Relaxed crystal structures

CaTi3O (Cmcm), relaxed in r2SCAN:
{"group": "Cmcm", "cell": {"a": 3.104, "b": 15.679, "c": 7.645}, "sites": [["Ca", "4c", 0, 0.264, 0.25], ["Ti", "4c", 0, 0.9528, 0.25], ["Ti", "8f", 0, 0.4209, 0.5713], ["O", "4a", 0, 0, 0]]}

CaZr3O (Cmcm), relaxed in r2SCAN:
{"group": "Cmcm", "cell": {"a": 3.358, "b": 16.45, "c": 8.31}, "sites": [["Ca", "4c", 0, 0.2652, 0.25], ["Zr", "4c", 0, 0.9511, 0.25], ["Zr", "8f", 0, 0.4161, 0.5708], ["O", "4a", 0, 0, 0]]}

SrZr3O (Cmcm), relaxed in r2SCAN:
{"group": "Cmcm", "cell": {"a": 3.396, "b": 17.182, "c": 8.336}, "sites": [["Sr", "4c", 0, 0.2649, 0.25], ["Zr", "4c", 0, 0.9532, 0.25], ["Zr", "8f", 0, 0.4209, 0.571], ["O", "4a", 0, 0, 0]]}

CaTi3O (Cmcm), relaxed in PBEsol:
{"group": "Cmcm", "cell": {"a": 3.092, "b": 15.443, "c": 7.584}, "sites": [["Ca", "4c", 0, 0.2639, 0.25], ["Ti", "4c", 0, 0.9528, 0.25], ["Ti", "8f", 0, 0.421, 0.5718], ["O", "4a", 0, 0, 0]]}
